Relaxed surfaces of AlCu3 (Pm-3m)

Miller indices refer to the conventional cell with roughly a = 3.6 Å. A slab's termination, or an adsorbate's site, needn't be the most stable one. Unless it was free, the lattice is the bulk crystal's, which may come from another functional.

A (111) slab (4 Al and 12 Cu atoms), relaxed in r2SCAN:
16
Lattice="5.15 0 0 2.575 4.46 0 0 0 20.4474" pbc="T T F"
Al 0 0 6.978
Cu 2.575 0.007 7.103
Cu 1.293 2.227 7.103
Cu 3.857 2.227 7.103
Cu 1.286 0.742 9.188
Cu 3.864 0.742 9.188
Cu 2.575 2.975 9.188
Al 5.15 2.973 9.154
Al 2.575 1.487 11.294
Cu 5.15 1.485 11.259
Cu 3.861 3.718 11.259
Cu 6.439 3.718 11.259
Cu 3.868 2.233 13.345
Cu 6.432 2.233 13.345
Cu 5.15 4.453 13.345
Al 0 0 13.469

A (111) slab with S added as an adsorbate (4 Al, 12 Cu and 1 S atoms), relaxed in r2SCAN with the first 8 atoms held:
17
Lattice="5.15 0 0 2.575 4.46 0 0 0 20.4474" pbc="T T F"
Al 0 0 5.728
Cu 2.575 0.007 5.853
Cu 1.293 2.227 5.853
Cu 3.857 2.227 5.853
Cu 1.286 0.742 7.938
Cu 3.864 0.742 7.938
Cu 2.575 2.975 7.938
Al 5.15 2.973 7.904
Al 2.561 1.479 9.99
Cu 5.162 1.473 10.014
Cu 3.857 3.734 10.014
Cu 6.427 3.71 10.083
Cu 3.889 2.245 11.971
Cu 2.647 0.006 12.123
Cu 1.329 2.289 12.123
Al 0.002 0.001 12.213
S 1.362 0.786 13.817

A (111) slab with S added as an adsorbate (4 Al, 12 Cu and 1 S atoms), relaxed in r2SCAN with the first 8 atoms held:
17
Lattice="5.15 0 0 2.575 4.46 0 0 0 20.4474" pbc="T T F"
Al 0 0 5.728
Cu 2.575 0.007 5.853
Cu 1.293 2.227 5.853
Cu 3.857 2.227 5.853
Cu 1.286 0.742 7.938
Cu 3.864 0.742 7.938
Cu 2.575 2.975 7.938
Al 5.15 2.973 7.904
Al 2.604 1.47 10.036
Cu 5.16 1.481 10.014
Cu 3.86 3.718 10.014
Cu 6.448 3.711 10.014
Cu 6.433 2.232 12.005
Cu 3.881 2.21 12.106
Cu 5.176 4.453 12.106
Al 5.098 0.03 12.199
S 3.865 3.715 13.814
